Relaxed structures: SnCuPF

In SnCuPF, every Sn atom was replaced by Ge or Pb. Each began in the structure of SnCuPF, and the atoms and the lattice relaxed within its symmetry.

SnCuPF (P4/mmm), relaxed in WC (GPAW):
{"group": "P4/mmm", "cell": {"a": 3.889, "c": 4.47}, "sites": [["Cu", "1d", 0.5, 0.5, 0.5], ["F", "1b", 0, 0, 0.5], ["P", "1c", 0.5, 0.5, 0], ["Sn", "1a", 0, 0, 0]]}

SnCuPF (P4/mmm), relaxed in PBEsol (SIESTA):
{"group": "P4/mmm", "cell": {"a": 3.868, "c": 4.523}, "sites": [["Cu", "1d", 0.5, 0.5, 0.5], ["F", "1b", 0, 0, 0.5], ["P", "1c", 0.5, 0.5, 0], ["Sn", "1a", 0, 0, 0]]}

GeCuPF (P4/mmm), unstable to distortion according to a learned potential, relaxed in PBEsol (SIESTA):
{"group": "P4/mmm", "cell": {"a": 3.602, "c": 4.475}, "sites": [["Cu", "1d", 0.5, 0.5, 0.5], ["F", "1b", 0, 0, 0.5], ["Ge", "1a", 0, 0, 0], ["P", "1c", 0.5, 0.5, 0]]}

PbCuPF (P4/mmm), unstable to distortion according to a learned potential, relaxed in WC (GPAW):
{"group": "P4/mmm", "cell": {"a": 4.016, "c": 4.555}, "sites": [["Cu", "1d", 0.5, 0.5, 0.5], ["F", "1b", 0, 0, 0.5], ["P", "1c", 0.5, 0.5, 0], ["Pb", "1a", 0, 0, 0]]}

PbCuPF (P4/mmm), unstable to distortion according to a learned potential, relaxed in PBEsol (SIESTA):
{"group": "P4/mmm", "cell": {"a": 4.003, "c": 4.605}, "sites": [["Cu", "1d", 0.5, 0.5, 0.5], ["F", "1b", 0, 0, 0.5], ["P", "1c", 0.5, 0.5, 0], ["Pb", "1a", 0, 0, 0]]}

GeCuPF (P4/mmm), held on the lattice of SnCuPF, relaxed in PBE (Quantum ESPRESSO):
{"group": "P4/mmm", "cell": {"a": 3.978, "c": 4.521}, "sites": [["Cu", "1d", 0.5, 0.5, 0.5], ["F", "1b", 0, 0, 0.5], ["Ge", "1a", 0, 0, 0], ["P", "1c", 0.5, 0.5, 0]]}

GeCuPF (P4/mmm), held on the lattice of SnCuPF, relaxed in r2SCAN (VASP):
{"group": "P4/mmm", "cell": {"a": 3.913, "c": 4.476}, "sites": [["Cu", "1d", 0.5, 0.5, 0.5], ["F", "1b", 0, 0, 0.5], ["Ge", "1a", 0, 0, 0], ["P", "1c", 0.5, 0.5, 0]]}

GeCuPF (P4/mmm), held on the lattice of SnCuPF, relaxed in PBEsol (SIESTA):
{"group": "P4/mmm", "cell": {"a": 3.869, "c": 4.523}, "sites": [["Cu", "1d", 0.5, 0.5, 0.5], ["F", "1b", 0, 0, 0.5], ["Ge", "1a", 0, 0, 0], ["P", "1c", 0.5, 0.5, 0]]}
